Relaxed structures from a DFT study of gaseous MnH(CO)2; name: dicarbonylhydridomanganese

They can include metastable forms and fragments. An ion may have rearranged or come apart. Learned potentials proposed many of the starting structures.

The neutral form of MnH(CO)2 (2 C, 1 H, 1 Mn and 2 O atoms, quintet), relaxed in ωB97X-D3(BJ):
6
pbc="F F F"
Mn 0.367 0.357 -0.722
H 1.059 1.026 -2.083
C 1.106 -0.038 1.138
O 1.536 -0.25 2.168
C -1.509 -0.351 -0.345
O -2.558 -0.742 -0.156

The cation of MnH(CO)2 (2 C, 1 H, 1 Mn and 2 O atoms, charge +1, sextet), relaxed in ωB97X-D3(BJ):
6
pbc="F F F"
Mn 0.368 0.385 -0.723
H 1.032 1.08 -2.031
C 1.362 -0.041 1.345
O 1.902 -0.21 2.305
C -1.806 -0.425 -0.471
O -2.858 -0.788 -0.425

The anion of MnH(CO)2 (2 C, 1 H, 1 Mn and 2 O atoms, charge -1, quartet), relaxed in ωB97X-D3(BJ):
6
pbc="F F F"
Mn 0.468 0.439 -0.862
H 1.217 1.14 -2.24
C 0.797 -0.076 0.956
O 0.817 -0.447 2.065
C -1.19 -0.291 -0.233
O -2.11 -0.764 0.314
